Relaxed point defects in Lu2GeO5 (C2/c)

Each is one defect in a periodic cell, named by the atoms that it adds and removes. Nearby atoms may have rearranged, and its site needn't be the most stable one. Unless it was free, the lattice is the bulk crystal's, which may come from another functional.

Ge in place of one O atom (Ge13Lu24O59, charge -2), loosely relaxed in r2SCAN:
96
Lattice="-5.4057 0 8.7449 -7.343 10.1011 0.0128 -7.343 -10.1011 0.0128" pbc="T T T"
Lu -8.158 5.036 0.213
Lu -7.959 -8.584 0.304
O -3.099 -2.948 0.342
Lu -8.07 -1.73 0.321
Ge -5.495 -7.029 0.414
O -10.66 0.458 0.519
O -3.415 3.904 0.468
O -8.182 -4.037 0.88
O -8.158 2.803 1.008
O -8.075 9.376 0.98
O -6.859 -0.062 1.144
O -6.881 6.563 1.169
O -5.51 -3.983 1.416
Lu -10.254 -4.261 1.451
O -9.989 -2.076 1.545
Lu -2.821 -0.961 1.455
O -2.665 1.306 1.46
Lu -10.323 2.46 1.516
O -5.5 2.28 1.584
Ge -11.115 6.106 1.626
O -12.75 -1.162 1.708
Ge -3.797 2.668 1.655
O -9.98 4.718 1.669
Ge -11.067 -0.672 1.784
Ge -13.48 2.687 2.557
Ge -6.286 -0.638 2.707
O -4.57 -0.942 2.806
O -14.816 1.418 2.772
Ge -6.324 6.093 2.767
O -11.957 -4.378 2.896
Lu -7.118 -4.284 2.901
O -7.37 -2.052 2.856
Lu -7.207 2.534 3.019
Lu -14.472 -0.737 3.058
O -7.374 4.716 3.132
O -10.587 -6.791 3.217
O -11.98 1.928 3.186
O -10.523 6.808 3.152
O -10.355 -0.1 3.29
O -9.21 -4.084 3.48
O -9.227 9.469 3.49
O -9.273 2.683 3.58
O -14.056 3.829 3.844
O -14.133 -2.77 3.941
O -6.855 0.519 3.909
Lu -9.351 -8.459 4.061
Lu -9.264 -1.814 4.102
Lu -9.411 5.006 4.074
Lu -10.73 -5.006 4.707
O -5.942 -3.939 4.747
Lu -10.742 8.531 4.67
Lu -10.722 1.672 4.814
O -13.222 -0.466 4.906
O -6.035 2.824 4.935
O -10.837 -2.747 5.235
O -10.879 -9.39 5.272
O -10.894 4.027 5.294
O -9.491 -6.697 5.497
O -5.416 -1.356 5.549
O -9.593 6.794 5.513
O -9.641 -0.116 5.715
Lu -12.978 4.181 5.724
Lu -12.905 -2.476 5.759
O -15.567 0.847 5.82
Lu -5.627 0.789 5.758
O -8.092 -2.341 5.921
O -8.254 4.455 5.943
O -12.755 -4.723 5.952
Ge -6.395 -2.766 5.976
Ge -13.918 -6.102 6.139
Ge -13.867 0.641 6.127
O -12.743 2.022 6.097
Ge -8.886 -6.048 7.035
O -14.646 4.855 7.029
O -10.069 -4.678 7.065
Ge -16.336 -2.714 7.075
O -14.628 -2.358 7.187
O -17.423 -1.312 7.242
Ge -9.015 0.621 7.197
O -7.315 1.023 7.22
Lu -9.814 -2.467 7.297
O -10.125 2.017 7.299
Lu -17.235 0.933 7.401
Lu -9.952 4.256 7.354
O -13.053 6.872 7.54
O -13.419 0.077 7.725
O -12.05 -9.694 7.755
O -13.517 -6.571 7.787
O -11.938 -2.57 7.78
O -12.028 4.044 7.855
O -15.785 2.625 7.966
Lu -12.134 -4.795 8.252
O -16.855 -3.848 8.324
O -9.448 -0.561 8.42
Lu -12.167 1.787 8.501
Lu -11.931 8.422 8.567

Ge in place of one O atom (Ge13Lu24O59, charge -4), loosely relaxed in r2SCAN:
96
Lattice="-5.4057 0 8.7449 -7.343 10.1011 0.0128 -7.343 -10.1011 0.0128" pbc="T T T"
Lu -8.315 5.113 0.219
Lu -8.021 -8.575 0.343
Lu -7.969 -1.773 0.282
Ge -5.567 -6.821 0.488
O -3.071 -3.26 0.456
O -3.42 3.91 0.48
O -10.786 0.576 0.596
O -8.246 -4.046 0.792
O -5.709 -3.323 0.883
O -8.184 2.766 1.034
O -8.091 9.337 1.007
O -6.818 -0.068 1.125
O -6.892 6.512 1.147
O -10.002 -2.039 1.324
Lu -10.254 -4.226 1.443
O -2.665 1.298 1.518
Lu -2.784 -1.281 1.572
O -5.522 2.3 1.572
Lu -10.342 2.566 1.573
O -12.749 -1.181 1.718
Ge -3.809 2.652 1.65
Ge -11.055 -0.682 1.776
O -9.821 4.7 1.827
Ge -11.366 5.924 1.912
Ge -13.476 2.703 2.591
Lu -6.916 -4.216 2.686
Ge -6.276 -0.65 2.696
Ge -6.347 6.065 2.749
O -14.812 1.438 2.783
O -11.964 -4.335 2.878
O -7.394 -2.035 2.879
O -4.565 -0.919 2.876
Lu -14.485 -0.719 3.049
Lu -7.225 2.51 3.022
O -10.213 7.075 3.078
O -10.659 -6.799 3.231
O -11.971 1.926 3.199
O -7.326 4.683 3.243
O -10.38 -0.216 3.33
O -9.124 -4.087 3.423
O -9.266 2.608 3.62
O -9.205 9.533 3.566
O -14.047 3.879 3.829
O -14.234 -2.768 3.86
O -6.848 0.495 3.915
Lu -9.393 -8.472 4.042
Lu -9.415 5.086 4.053
Lu -9.23 -1.843 4.241
Lu -10.685 -4.989 4.647
O -5.979 -3.873 4.746
Lu -10.733 8.551 4.71
Lu -10.72 1.665 4.844
O -13.268 -0.441 4.907
O -6.083 2.767 4.94
O -10.862 -2.81 5.133
O -10.908 -9.355 5.326
O -10.882 4.015 5.301
O -9.444 -6.704 5.431
Lu -12.915 -2.496 5.604
O -9.713 6.773 5.597
O -5.429 -1.357 5.654
O -9.623 -0.076 5.734
Lu -12.969 4.226 5.69
Lu -5.656 0.78 5.801
O -12.797 -4.75 5.855
O -15.601 0.891 5.858
Ge -6.457 -2.765 6.026
O -8.293 4.464 5.955
Ge -13.961 -6.116 6.094
O -8.161 -2.351 6.105
Ge -13.903 0.653 6.15
O -12.777 2.039 6.095
Ge -8.876 -6.039 6.963
O -10.139 -4.757 6.992
O -14.666 4.899 6.951
Ge -16.353 -2.707 7.111
O -14.639 -2.39 7.113
O -17.405 -1.272 7.291
Ge -9.034 0.547 7.276
O -7.338 0.987 7.272
Lu -17.257 0.993 7.441
O -10.132 1.973 7.377
Lu -9.997 4.258 7.372
O -12.047 -2.482 7.513
Lu -9.88 -2.641 7.647
O -13.081 6.875 7.574
O -13.542 -6.593 7.738
O -12.049 -9.655 7.83
O -13.495 0.12 7.767
O -12.087 4.067 7.859
O -15.813 2.706 7.997
Lu -12.227 -4.717 8.13
O -16.906 -3.849 8.342
O -9.368 -0.669 8.502
Lu -12.21 1.823 8.504
Lu -11.932 8.42 8.576

Ge in place of one O atom (Ge13Lu24O59, charge +3, atomic moments summing to 0.8 μB), relaxed in r2SCAN:
96
Lattice="-5.4057 0 8.7449 -7.343 10.1011 0.0128 -7.343 -10.1011 0.0128" pbc="T T T"
Lu -8.172 -1.587 0.326
Lu -8.088 4.915 0.325
Lu -8.355 -8.688 0.41
O -3.346 -2.947 0.409
O -10.524 0.437 0.42
O -3.24 3.826 0.469
O -8.155 9.401 0.788
O -8.179 -3.913 0.934
O -8.099 2.715 0.987
O -6.872 0.005 1.16
O -6.851 6.601 1.171
O -5.518 -4.536 1.468
Lu -10.245 -4.263 1.478
O -12.831 -1.002 1.536
Lu -2.933 -1.048 1.471
O -10.057 4.58 1.511
O -10.062 -2.061 1.609
O -2.794 1.231 1.621
O -5.495 2.347 1.576
Lu -10.096 2.363 1.57
Ge -11.149 5.973 1.647
Ge -11.126 -0.64 1.692
Ge -3.807 2.716 1.708
Ge -13.569 2.708 2.553
Ge -6.308 -0.603 2.705
O -14.84 1.425 2.659
O -4.644 -1.117 2.85
Ge -6.302 6.082 2.761
O -11.961 -4.453 2.894
O -7.448 -1.954 2.879
O -11.92 2.219 2.861
Lu -7.167 -4.139 2.971
Lu -14.509 -0.83 2.974
O -7.42 4.726 2.969
Lu -7.11 2.567 3.064
O -10.458 0.043 3.177
O -10.563 6.651 3.172
O -10.567 -6.792 3.269
O -9.242 -4.075 3.525
O -9.247 9.385 3.48
O -9.2 2.686 3.571
O -14.066 3.907 3.743
O -14.11 -2.788 3.936
Lu -9.411 -8.512 4.046
O -6.676 0.57 3.967
Lu -9.388 -1.746 4.053
Lu -9.352 4.998 4.133
Lu -10.78 -4.993 4.719
Lu -10.746 1.735 4.732
Lu -10.797 8.412 4.673
O -5.935 -3.817 4.801
O -13.275 -0.428 4.762
O -5.926 2.907 5.016
O -10.834 -9.541 5.315
O -10.889 -2.717 5.26
O -10.846 4.025 5.302
O -9.583 6.77 5.542
O -9.671 -6.78 5.606
O -9.619 -0.028 5.58
Lu -12.947 -2.392 5.773
Lu -5.559 0.875 5.782
O -15.467 1.078 5.818
Lu -12.92 4.263 5.764
O -8.139 -2.283 5.878
O -12.681 2.086 5.877
Ge -13.77 0.71 6.011
O -8.157 4.441 6.027
O -12.746 -4.638 6.073
Ge -6.462 -2.712 6.07
O -5.329 -1.323 6.098
Ge -13.821 -6.06 6.251
Ge -9.004 -6.073 7.06
Ge -16.35 -2.765 7.116
Ge -8.996 0.629 7.088
O -10.069 -4.656 7.195
O -14.677 -2.268 7.21
O -7.285 1.06 7.189
O -14.646 4.289 7.208
Lu -9.827 -2.414 7.271
O -17.484 -1.383 7.323
Lu -17.022 0.709 7.251
O -10.092 2.014 7.253
Lu -9.899 4.217 7.379
O -13.318 0.125 7.599
O -13.304 6.661 7.607
O -11.956 -2.461 7.845
O -13.316 -6.548 7.936
O -11.982 4.01 7.852
O -11.758 -8.818 7.986
Lu -12.128 -4.526 8.314
O -9.381 -0.527 8.349
O -16.858 -3.891 8.366
O -16.797 2.79 8.362
Lu -12.054 1.767 8.472
Lu -12.024 8.219 8.506
Ge -11.331 -7.171 8.7

Ge in place of one O atom (Ge13Lu24O59, charge +1, atomic moments summing to 0.6 μB), loosely relaxed in r2SCAN:
96
Lattice="-5.4057 0 8.7449 -7.343 10.1011 0.0128 -7.343 -10.1011 0.0128" pbc="T T T"
Lu -8.136 -1.669 0.331
Lu -8.102 4.914 0.337
Lu -8.23 -8.562 0.429
O -3.299 -2.921 0.415
O -10.591 0.421 0.431
O -3.317 3.855 0.51
O -8.121 9.457 0.798
O -8.182 -3.93 0.932
O -8.16 2.682 0.995
O -6.876 -0.042 1.153
O -6.894 6.628 1.177
Lu -2.889 -0.982 1.424
O -5.511 -4.459 1.486
Lu -10.242 -4.267 1.484
O -10.084 4.588 1.48
O -10.036 -2.059 1.635
O -12.825 -1.091 1.571
O -2.752 1.276 1.595
O -5.524 2.292 1.592
Lu -10.214 2.369 1.567
Ge -11.141 6.005 1.644
Ge -11.137 -0.666 1.698
Ge -3.842 2.699 1.715
Ge -13.736 2.885 2.539
Ge -6.301 -0.636 2.702
O -4.621 -1.115 2.803
O -14.83 1.38 2.765
Ge -6.325 6.097 2.759
O -11.976 -4.418 2.896
O -7.425 -2.002 2.888
O -12.023 2.381 2.93
O -7.431 4.718 2.939
Lu -7.169 -4.232 2.997
Lu -14.496 -0.791 2.99
Lu -7.161 2.536 3.057
O -10.502 0.059 3.178
O -10.553 6.634 3.186
O -10.643 -6.805 3.288
O -9.247 9.348 3.446
O -9.255 -4.073 3.522
O -9.244 2.696 3.571
Lu -9.372 -8.482 4.022
O -14.129 -2.795 3.961
O -6.683 0.543 3.956
O -14.15 3.887 4.022
Lu -9.368 -1.731 4.053
Lu -9.368 4.982 4.136
Lu -10.804 8.417 4.635
Lu -10.778 -4.995 4.724
Lu -10.824 1.76 4.709
O -5.883 -3.782 4.785
O -13.205 -0.438 4.783
O -6.003 2.894 5.005
O -10.815 -9.545 5.255
O -10.878 -2.693 5.253
O -10.844 4.021 5.336
O -9.577 -6.736 5.514
O -9.602 6.775 5.533
O -9.589 0.031 5.55
Lu -12.938 -2.423 5.786
Lu -5.533 0.89 5.8
O -15.457 0.993 5.781
Lu -12.923 4.283 5.783
O -8.131 -2.28 5.877
Ge -13.757 0.684 6.026
O -12.674 2.077 6.017
O -8.189 4.482 6.002
O -12.741 -4.673 6.06
Ge -6.447 -2.701 6.058
O -5.326 -1.305 6.076
Ge -13.865 -6.07 6.259
Ge -8.94 -6.066 7.001
O -10.012 -4.646 7.132
Ge -16.357 -2.775 7.107
Ge -8.975 0.646 7.084
O -14.681 -2.288 7.204
Lu -17.026 0.693 7.224
O -7.263 1.052 7.223
O -14.607 4.431 7.186
Lu -9.829 -2.444 7.281
O -17.488 -1.399 7.329
O -10.081 2.014 7.316
Lu -9.901 4.205 7.398
O -13.329 0.066 7.612
O -13.265 6.691 7.6
O -11.769 -8.88 7.828
O -11.945 -2.531 7.838
O -13.484 -6.527 7.941
O -11.967 4.01 7.919
O -16.503 2.695 8.201
Lu -12.126 -4.653 8.323
O -9.391 -0.536 8.316
O -16.844 -3.896 8.367
Lu -12.09 1.755 8.476
Lu -12.038 8.272 8.507
Ge -11.123 -7.201 8.635

Ge in place of one O atom (Ge13Lu24O59, charge +5, atomic moments summing to 0.8 μB), loosely relaxed in r2SCAN:
96
Lattice="-5.4057 0 8.7449 -7.343 10.1011 0.0128 -7.343 -10.1011 0.0128" pbc="T T T"
Ge -5.639 -7.29 0.34
Lu -8.201 -1.592 0.315
Lu -8.091 4.843 0.337
Lu -8.311 -8.643 0.434
O -3.35 -2.975 0.406
O -10.448 0.358 0.373
O -3.245 3.831 0.462
O -8.177 9.408 0.793
O -8.192 -3.845 0.923
O -8.067 2.669 1.021
O -6.899 -0.021 1.148
O -6.9 6.583 1.145
O -5.511 -4.634 1.445
Lu -10.246 -4.242 1.506
Lu -2.958 -1.055 1.472
O -12.858 -1.044 1.53
O -10.046 4.527 1.509
O -2.763 1.237 1.646
Lu -10.028 2.272 1.598
Ge -11.138 5.921 1.63
Ge -11.176 -0.609 1.687
O -5.444 2.316 1.669
Ge -3.76 2.731 1.728
O -10.081 -2.004 1.765
O -12.357 2.454 2.077
Ge -6.331 -0.601 2.707
Ge -6.317 6.058 2.729
O -4.671 -1.113 2.849
O -14.857 1.455 2.787
O -11.976 -4.468 2.886
Lu -7.165 -4.084 2.944
O -7.49 -1.925 2.894
Lu -14.593 -0.94 2.941
O -7.439 4.704 2.914
O -10.634 0.346 3.095
Lu -7.077 2.584 3.107
O -10.564 6.631 3.148
O -10.508 -6.755 3.266
Ge -13.593 2.523 3.381
O -9.237 -4.054 3.537
O -9.311 9.354 3.501
O -9.202 2.717 3.578
O -14.188 -2.866 3.933
O -14.098 4.084 3.913
O -6.69 0.571 3.976
Lu -9.499 -8.558 4.063
Lu -9.419 -1.742 4.051
Lu -9.327 5.03 4.13
Lu -10.785 -5.003 4.719
O -5.809 -3.621 4.703
O -13.354 -0.536 4.689
Lu -10.87 8.357 4.679
Lu -10.554 1.783 4.868
O -12.845 2.073 4.996
O -5.899 2.919 5.017
O -10.904 -2.701 5.267
O -10.854 4.026 5.3
O -10.88 -9.562 5.374
O -9.471 -0.007 5.532
O -9.717 -6.82 5.621
O -9.602 6.75 5.566
Lu -12.978 -2.443 5.761
Lu -5.597 0.89 5.775
O -15.454 1.118 5.808
Lu -12.869 4.538 5.837
O -8.174 -2.379 5.888
Ge -13.768 0.694 5.854
O -8.148 4.386 6.025
O -12.754 -4.644 6.077
Ge -6.473 -2.678 6.051
O -5.402 -1.266 6.224
Ge -13.802 -6.078 6.281
Ge -8.989 -6.085 7.022
Ge -16.356 -2.722 7.113
Ge -8.948 0.605 7.103
O -10.096 -4.707 7.224
O -14.71 -2.12 7.189
O -7.262 1.106 7.237
O -10.084 1.991 7.168
O -14.625 4.22 7.188
Lu -9.867 -2.454 7.29
O -17.532 -1.384 7.316
Lu -17.014 0.697 7.25
O -13.07 0.331 7.393
Lu -9.864 4.247 7.39
O -13.154 6.479 7.427
O -12.001 -2.485 7.843
O -11.972 3.9 7.831
O -13.24 -6.556 7.947
O -11.625 -8.82 8.294
Lu -12.147 -4.581 8.328
O -9.415 -0.531 8.341
O -16.804 -3.866 8.372
O -16.725 2.801 8.368
Lu -12.049 8.201 8.488
Lu -11.938 1.752 8.592

Ge in place of one O atom (Ge13Lu24O59, charge -1, atomic moments summing to 0.6 μB), loosely relaxed in r2SCAN:
96
Lattice="-5.4057 0 8.7449 -7.343 10.1011 0.0128 -7.343 -10.1011 0.0128" pbc="T T T"
Lu -8.142 5.016 0.214
Lu -8.002 -8.69 0.309
Ge -5.608 -7.112 0.31
Lu -8.073 -1.706 0.332
O -3.128 -2.919 0.354
O -10.68 0.476 0.515
O -3.374 3.902 0.452
O -8.172 -4.024 0.891
O -8.143 2.778 1.001
O -8.096 9.347 0.97
O -6.847 -0.045 1.147
O -6.893 6.568 1.171
Lu -10.248 -4.256 1.451
O -5.493 -4.062 1.455
Lu -2.845 -0.956 1.466
O -2.661 1.298 1.482
Lu -10.252 2.453 1.528
O -9.992 -2.057 1.557
O -5.477 2.294 1.576
O -10.044 4.683 1.607
Ge -11.1 6.124 1.642
O -12.77 -1.163 1.689
Ge -3.774 2.684 1.65
Ge -11.091 -0.669 1.768
Ge -13.544 2.692 2.555
Ge -6.285 -0.64 2.706
O -7.394 -2.032 2.843
O -4.581 -1.003 2.814
O -14.795 1.375 2.801
Ge -6.323 6.081 2.759
O -11.96 -4.395 2.885
Lu -7.14 -4.252 2.918
Lu -14.495 -0.799 3.05
Lu -7.164 2.536 3.029
O -11.929 2.141 3.103
O -7.383 4.705 3.089
O -10.56 -6.775 3.208
O -10.475 6.781 3.164
O -10.435 -0.072 3.289
O -9.229 -4.061 3.486
O -9.235 9.465 3.506
O -9.238 2.671 3.58
O -14.101 3.841 3.831
O -6.837 0.52 3.911
O -14.129 -2.803 3.956
Lu -9.355 -8.46 4.064
Lu -9.295 -1.789 4.09
Lu -9.37 4.996 4.095
Lu -10.75 -4.996 4.699
O -5.93 -3.936 4.739
Lu -10.737 8.499 4.683
Lu -10.734 1.69 4.795
O -13.258 -0.474 4.889
O -6.007 2.832 4.959
O -10.848 -2.734 5.242
O -10.876 -9.395 5.274
O -10.862 4.021 5.297
O -9.516 -6.681 5.494
O -9.581 6.758 5.533
O -5.406 -1.37 5.566
O -9.63 -0.096 5.692
Lu -12.951 4.183 5.701
Lu -12.912 -2.474 5.772
Lu -5.623 0.777 5.753
O -8.096 -2.346 5.896
O -15.565 0.918 5.856
O -12.738 -4.717 5.999
Ge -6.399 -2.772 5.972
O -12.736 2.02 6.039
O -8.209 4.435 5.984
Ge -13.866 0.646 6.113
Ge -13.873 -6.118 6.197
Ge -8.882 -6.018 7.001
O -14.615 4.795 7.017
O -10.044 -4.651 7.107
Ge -16.329 -2.727 7.087
O -14.626 -2.354 7.208
O -17.423 -1.327 7.217
Ge -9.015 0.641 7.177
O -7.317 1.055 7.21
Lu -9.803 -2.435 7.287
O -10.126 2.029 7.282
Lu -17.256 0.901 7.383
Lu -9.942 4.266 7.359
O -13.081 6.845 7.539
O -12.067 -9.744 7.744
O -13.406 0.091 7.712
O -13.416 -6.591 7.842
O -11.924 -2.543 7.801
O -12.022 4.031 7.848
O -15.973 2.705 8.061
Lu -12.088 -4.728 8.278
O -16.874 -3.835 8.348
O -9.437 -0.535 8.409
Lu -12.129 1.779 8.493
Lu -11.933 8.386 8.55

Ge in place of one O atom (Ge13Lu24O59, charge -3, atomic moments summing to 0.7 μB), loosely relaxed in r2SCAN:
96
Lattice="-5.4057 0 8.7449 -7.343 10.1011 0.0128 -7.343 -10.1011 0.0128" pbc="T T T"
Lu -8.293 5.12 0.206
Lu -8.04 -1.721 0.278
Lu -8.042 -8.579 0.356
O -3.013 -3.285 0.373
O -3.388 3.902 0.481
Ge -5.544 -6.698 0.599
O -10.803 0.581 0.597
O -8.234 -3.998 0.812
O -5.587 -3.37 1.013
O -8.182 2.757 1.036
O -8.121 9.343 0.982
O -6.856 -0.053 1.134
O -6.901 6.538 1.159
Lu -10.266 -4.22 1.431
O -10.028 -2.03 1.353
Lu -2.823 -1.293 1.547
O -2.677 1.282 1.52
O -5.52 2.306 1.564
Lu -10.319 2.551 1.581
O -12.776 -1.171 1.702
Ge -3.809 2.651 1.651
Ge -11.346 5.871 1.739
Ge -11.088 -0.67 1.783
O -9.794 4.702 1.819
Lu -7.002 -4.232 2.738
Ge -6.295 -0.639 2.697
Ge -13.499 2.711 2.665
O -14.82 1.429 2.76
Ge -6.339 6.073 2.753
O -11.955 -4.323 2.879
O -7.403 -2.033 2.881
O -4.579 -0.869 2.867
Lu -14.498 -0.742 3.042
Lu -7.207 2.514 3.024
O -10.435 6.978 3.041
O -10.658 -6.804 3.231
O -11.979 1.943 3.224
O -7.315 4.688 3.24
O -10.406 -0.199 3.333
O -9.146 -4.089 3.429
O -9.229 9.469 3.536
O -9.258 2.614 3.617
O -14.2 -2.767 3.887
O -6.856 0.498 3.931
O -14.107 3.864 3.903
Lu -9.419 -8.497 4.027
Lu -9.408 5.068 4.05
Lu -9.24 -1.825 4.217
Lu -10.707 -5 4.655
O -5.934 -3.867 4.717
Lu -10.782 8.53 4.69
O -13.263 -0.44 4.893
Lu -10.707 1.663 4.855
O -6.058 2.78 4.942
O -10.833 -2.804 5.206
O -10.91 -9.384 5.317
O -10.862 4.019 5.305
O -9.493 -6.731 5.444
O -9.661 6.801 5.533
Lu -12.904 -2.476 5.649
O -5.425 -1.345 5.709
O -9.61 -0.091 5.734
Lu -12.944 4.231 5.711
Lu -5.654 0.797 5.808
O -15.594 0.896 5.827
O -12.792 -4.731 5.873
Ge -6.435 -2.78 6.013
O -8.275 4.452 5.965
Ge -13.94 -6.112 6.102
O -8.138 -2.367 6.058
Ge -13.895 0.666 6.123
O -12.762 2.044 6.093
Ge -8.867 -6.048 6.943
O -14.661 4.893 6.931
O -10.138 -4.775 7.022
Ge -16.351 -2.705 7.077
O -14.637 -2.372 7.118
O -17.408 -1.277 7.278
Ge -9.027 0.541 7.275
O -7.333 0.99 7.286
Lu -17.233 0.987 7.415
O -10.126 1.961 7.373
Lu -9.974 4.236 7.378
Lu -9.846 -2.636 7.545
O -12.03 -2.5 7.601
O -13.046 6.842 7.55
O -13.486 -6.596 7.743
O -13.503 0.128 7.744
O -12.017 -9.59 7.852
O -12.072 4.059 7.862
O -15.838 2.714 8.009
Lu -12.232 -4.701 8.149
O -16.883 -3.859 8.306
O -9.373 -0.688 8.485
Lu -12.206 1.82 8.501
Lu -11.951 8.439 8.554

Ge in place of one Lu atom (Ge13Lu23O60, charge +1), loosely relaxed in r2SCAN:
96
Lattice="-5.4057 0 8.7449 -7.343 10.1011 0.0128 -7.343 -10.1011 0.0128" pbc="T T T"
O -10.829 0.481 0.244
Lu -7.989 -8.503 0.325
Lu -7.977 -1.766 0.339
Lu -8.084 4.955 0.339
O -3.253 -2.856 0.465
O -3.295 3.941 0.458
O -8.151 -4.042 0.89
O -8.184 2.641 0.901
O -8.112 9.437 0.904
O -6.872 -6.779 1.18
O -6.798 -0.034 1.179
O -6.897 6.683 1.166
Lu -10.242 -4.181 1.407
Lu -2.878 -0.845 1.392
O -2.635 1.357 1.422
Lu -10.265 2.421 1.394
O -10.107 4.609 1.416
O -5.473 -4.402 1.545
O -9.978 -1.988 1.464
O -5.455 2.323 1.535
O -12.797 -1.146 1.634
Ge -11.13 -0.646 1.596
Ge -3.756 2.726 1.65
Ge -11.111 6.059 1.67
Ge -6.255 -0.642 2.733
Ge -6.309 6.079 2.71
O -11.956 -4.438 2.827
O -7.385 -2.019 2.849
O -11.961 2.295 2.829
Ge -13.647 2.735 2.753
O -7.431 4.689 2.829
O -4.557 -1.048 2.86
Lu -7.183 2.471 2.943
Lu -7.175 -4.231 2.963
Lu -14.539 -0.874 3.016
O -10.435 0.088 3.045
O -14.754 1.348 2.953
O -10.507 6.634 3.229
O -10.605 -6.855 3.268
O -9.269 -3.986 3.447
O -9.276 2.729 3.466
O -9.286 9.486 3.542
O -14.117 -2.868 3.969
O -6.701 0.517 3.978
O -14.082 3.917 3.969
Lu -9.335 -1.687 4.053
Lu -9.333 4.958 4.117
Lu -9.319 -8.429 4.163
Lu -10.748 -4.97 4.643
Lu -10.783 1.788 4.678
Lu -10.741 8.403 4.677
O -5.953 -3.836 4.804
O -6.005 2.866 4.792
O -13.446 -0.493 4.905
O -9.349 -6.544 5.348
O -10.83 -2.673 5.261
O -10.87 4.021 5.3
O -9.533 0.109 5.462
O -10.732 -9.249 5.61
O -9.553 6.778 5.567
Lu -12.911 -2.489 5.816
Lu -5.556 0.933 5.829
Lu -12.954 4.27 5.846
O -12.681 -4.703 5.934
O -8.133 -2.259 5.886
O -5.297 -1.291 5.926
Ge -6.437 -2.672 6.032
O -12.785 2.031 5.952
O -8.148 4.44 5.958
Ge -13.796 -6.087 6.056
Ge -13.897 0.643 6.176
O -15.639 1.002 6.182
Ge -8.998 -6.195 7.019
Ge -16.305 -2.657 7.103
Ge -8.965 0.641 7.05
O -14.605 -2.326 7.247
O -17.382 -1.203 7.181
O -7.242 0.985 7.217
O -10.056 2.044 7.236
O -10.075 -4.792 7.274
Lu -9.824 -2.562 7.33
O -14.658 4.308 7.285
Ge -17.276 0.767 7.368
Lu -9.888 4.277 7.361
O -13.186 -6.78 7.563
O -13.245 6.755 7.585
O -13.239 0.022 7.677
O -11.904 -2.727 7.857
O -11.953 4.029 7.897
O -19.041 0.642 8.007
O -16.96 2.582 8.054
O -16.908 -3.769 8.331
O -9.448 -0.547 8.253
Lu -12.045 -5.015 8.45
Lu -12.026 1.744 8.456
Lu -12.009 8.417 8.492

Ge in place of one Lu atom (Ge13Lu23O60, charge -1), loosely relaxed in r2SCAN:
96
Lattice="-5.4057 0 8.7449 -7.343 10.1011 0.0128 -7.343 -10.1011 0.0128" pbc="T T T"
Lu -7.995 -8.466 0.35
Lu -8.038 -1.737 0.343
Lu -8.056 4.964 0.31
O -3.263 -2.837 0.474
O -10.652 0.522 0.529
O -3.314 3.941 0.523
O -8.165 9.384 0.811
O -8.185 -3.973 0.88
O -8.131 2.687 0.908
O -6.875 -0.04 1.212
O -6.92 6.667 1.162
O -7.012 -6.528 1.314
O -2.671 1.352 1.281
Lu -10.249 -4.191 1.445
Lu -2.871 -0.821 1.398
O -5.458 -4.377 1.522
O -12.775 -1.246 1.519
Lu -10.211 2.513 1.464
O -9.982 4.713 1.522
O -9.957 -1.984 1.629
O -5.43 2.279 1.55
Ge -11.149 -0.658 1.734
Ge -3.728 2.696 1.71
Ge -11.105 6.094 1.703
O -14.329 1.187 2.367
Ge -6.286 -0.686 2.744
Ge -13.607 2.742 2.712
Ge -6.306 6.097 2.713
O -11.95 -4.396 2.847
O -4.586 -1.073 2.832
Lu -7.196 -4.365 2.925
O -7.381 -2.086 2.886
Lu -14.54 -0.875 2.922
O -11.872 2.518 2.897
O -7.381 4.685 2.892
Lu -7.128 2.476 2.964
O -10.694 -6.818 3.336
O -10.685 -0.051 3.319
O -10.65 6.567 3.328
O -9.236 9.142 3.372
O -9.261 -4.07 3.5
O -9.209 2.687 3.51
O -14.07 -2.841 3.964
O -6.752 0.498 3.962
O -14.139 3.777 4.039
Lu -9.341 -1.737 4.083
Lu -9.334 4.959 4.108
Ge -9.427 -8.212 4.365
Lu -10.709 8.425 4.643
Lu -10.808 -4.961 4.691
Lu -10.733 1.774 4.724
O -6.028 -3.929 4.771
O -5.983 2.861 4.832
O -13.502 -0.47 4.853
O -10.752 -9.304 5.275
O -10.862 -2.675 5.282
O -10.833 4.037 5.328
O -9.502 0.065 5.507
O -9.517 6.741 5.538
O -9.718 -6.689 5.625
Lu -12.947 -2.428 5.823
Lu -5.541 0.882 5.792
Lu -12.925 4.235 5.828
O -12.727 -4.662 5.946
O -8.147 -2.314 5.923
O -5.341 -1.342 5.852
Ge -6.45 -2.736 5.989
O -12.648 2.027 5.952
O -8.147 4.41 5.975
Ge -13.792 -6.09 6.088
Ge -13.826 0.699 6.119
O -15.461 1.271 6.218
Ge -16.334 -2.711 7.096
Ge -8.948 0.654 7.078
Ge -9.031 -6.101 7.15
O -17.437 -1.317 7.178
O -7.255 1.058 7.173
O -10.06 2.044 7.225
O -14.671 4.378 7.233
O -10.092 -4.678 7.257
Lu -9.857 -2.486 7.346
O -14.648 -2.29 7.257
Lu -17.215 0.876 7.41
Lu -9.861 4.247 7.383
O -13.191 6.705 7.528
O -13.172 -6.7 7.621
O -13.167 0.001 7.604
O -11.942 -9.464 7.847
O -11.937 -2.679 7.872
O -11.937 4.009 7.891
O -16.857 -3.831 8.347
O -9.512 -0.508 8.273
O -16.906 2.886 8.416
Lu -12.052 8.439 8.422
Lu -12.062 -4.937 8.457
Lu -12 1.722 8.472
